Relaxed surfaces of Al2Ir3Ti3 (R-3m)

Miller indices refer to the conventional cell with roughly a = 8.7 Å, c = 5.3 Å. A slab's termination, or an adsorbate's site, needn't be the most stable one. Unless it was free, the lattice is the bulk crystal's, which may come from another functional.

A (10-11) slab (6 Al, 9 Ir and 9 Ti atoms, net moment 0.3 μB), relaxed in r2SCAN with the first 8 atoms held:
24
Lattice="5.3321 0 0 -1.7378 5.041 0 0 0 25.7317" pbc="T T F"
Al 0.928 1.302 11.763
Ir 3.594 1.302 11.763
Ir 0.059 3.822 11.763
Ti 2.725 3.822 11.763
Ir 0.059 0.083 13.969
Ti 2.725 0.083 13.969
Ti -0.809 2.604 13.969
Al 1.857 2.604 13.969
Ti 0.95 1.332 7.183
Al 2.696 3.781 7.258
Ir 3.706 1.27 7.611
Ir -0.007 3.918 7.611
Al 0.094 0.132 9.443
Ti 2.755 0.008 9.557
Ir 1.721 2.414 9.621
Ti -0.89 2.607 9.557
Ir 3.674 1.38 16.106
Ir 0.107 3.923 16.106
Ti 0.959 1.345 16.246
Al 2.84 3.983 16.242
Ir 1.927 2.702 18.122
Ti 2.545 0.128 18.388
Ti -0.708 2.448 18.388
Al 3.421 4.798 18.889

A (11-20) slab (6 Al, 9 Ir and 9 Ti atoms, net moment 0.6 μB), relaxed in r2SCAN with the first 8 atoms held:
24
Lattice="5.3321 0 0 1.8566 5.1237 0 0 0 25.5538" pbc="T T F"
Ir 0 0 11.692
Al 2.666 0 11.692
Ti 0.928 2.562 11.692
Al 3.594 2.562 11.692
Ir 1.797 1.281 13.862
Ti 4.463 1.281 13.862
Ti 2.725 3.843 13.862
Ir 5.392 3.843 13.862
Al 0 0 7.011
Ti 2.666 0 7.305
Al 0.928 2.562 7.367
Ir 3.594 2.562 7.554
Ti 4.469 1.292 9.445
Ti 2.72 3.832 9.445
Ir 1.715 1.175 9.595
Ir 5.474 3.949 9.595
Al 0.928 2.562 15.998
Ir 3.594 2.562 16.012
Ti 2.666 0 16.062
Al 0 0 16.181
Ir 1.686 1.226 17.975
Ir 5.502 3.897 17.975
Ti 4.422 1.297 18.369
Ti 2.767 3.827 18.369

A (01-12) slab (8 Al, 12 Ir and 12 Ti atoms, net moment 2.6 μB), relaxed in r2SCAN with the first 12 atoms held:
32
Lattice="5.3321 0 0 0 8.6831 0 0 0 24.9473" pbc="T T F"
Ir 1.797 2.171 11.193
Ti 4.463 2.171 11.193
Ir 1.797 6.512 11.193
Ti 4.463 6.512 11.193
Al 0.928 0 12.474
Ir 3.594 0 12.474
Ti 0.928 4.342 12.474
Al 3.594 4.342 12.474
Ir 0.059 2.171 13.755
Ti 2.725 2.171 13.755
Ir 0.059 6.512 13.755
Ti 2.725 6.512 13.755
Al 2.063 4.342 7.365
Ti 4.695 4.342 7.603
Al 4.521 0 8.134
Ti 0.948 2.073 8.626
Ti 0.948 6.61 8.626
Ir 3.587 2.233 8.842
Ir 3.587 6.45 8.842
Ti 2.497 0 9.889
Al 2.668 4.342 9.943
Ir 0.094 4.342 10.016
Ir 1.748 4.342 14.913
Ti 4.388 0 15.026
Al 1.702 0 15.065
Al 4.441 4.342 15.34
Ir 3.414 2.095 16.074
Ir 3.414 6.588 16.074
Ti 0.882 2.259 16.407
Ti 0.882 6.425 16.407
Ir 0.059 0 17.184
Al 2.679 0 17.476

A (11-23) slab (14 Al, 21 Ir and 21 Ti atoms, net moment 2.8 μB), relaxed in r2SCAN with the first 24 atoms held:
56
Lattice="5.3321 0 0 1.7378 13.2741 0 0 0 25.5925" pbc="T T F"
Ti 0.869 2.377 10.702
Ir 3.535 2.377 10.702
Ir 1.738 9.014 10.702
Al 4.404 9.014 10.702
Al 0 0 11.539
Ti 2.666 0 11.539
Ti 0.869 6.637 11.539
Ir 3.535 6.637 11.539
Al 2.666 4.26 12.377
Ir 5.332 4.26 12.377
Ir 3.535 10.897 12.377
Ti 6.201 10.897 12.377
Ir 1.797 1.883 13.215
Ti 4.463 1.883 13.215
Ti 2.666 8.52 13.215
Al 5.332 8.52 13.215
Ir 1.797 6.143 14.053
Ti 4.463 6.143 14.053
Al 2.666 12.78 14.053
Ir 5.332 12.78 14.053
Ti 0.928 3.765 14.891
Al 3.594 3.765 14.891
Ir 1.797 10.403 14.891
Ti 4.463 10.403 14.891
Al 3.241 9.593 7.308
Al 0.901 5.248 7.437
Ti 4.527 11.954 7.507
Ir 3.536 5.171 7.737
Ir 1.877 11.722 7.651
Ti 2.717 2.824 8.071
Ti 5.975 9.473 8.188
Ir 5.542 2.932 8.444
Al 4.532 0.594 8.766
Ti 2.703 7.314 8.782
Ir 1.878 0.472 9.167
Ir 5.443 7.126 9.198
Al 1.899 4.824 9.812
Ti 2.687 11.267 9.8
Ti 4.537 4.752 9.869
Ir 5.299 11.419 9.946
Ir 5.373 1.4 15.637
Ir 3.573 8.003 15.56
Ti 2.644 1.207 15.747
Al 6.277 7.982 15.739
Ir 5.277 5.695 16.457
Ti 2.67 5.627 16.73
Ti 6.501 12.259 16.68
Ir 1.833 3.285 17.107
Ir 5.29 9.862 17.17
Ti 2.588 9.863 17.383
Al 4.473 3.4 17.517
Ir 3.53 0.95 17.906
Al 4.132 12.01 18.002
Ti 0.842 1.132 18.141
Ti 4.096 7.65 18.093
Al 1.372 7.489 18.344
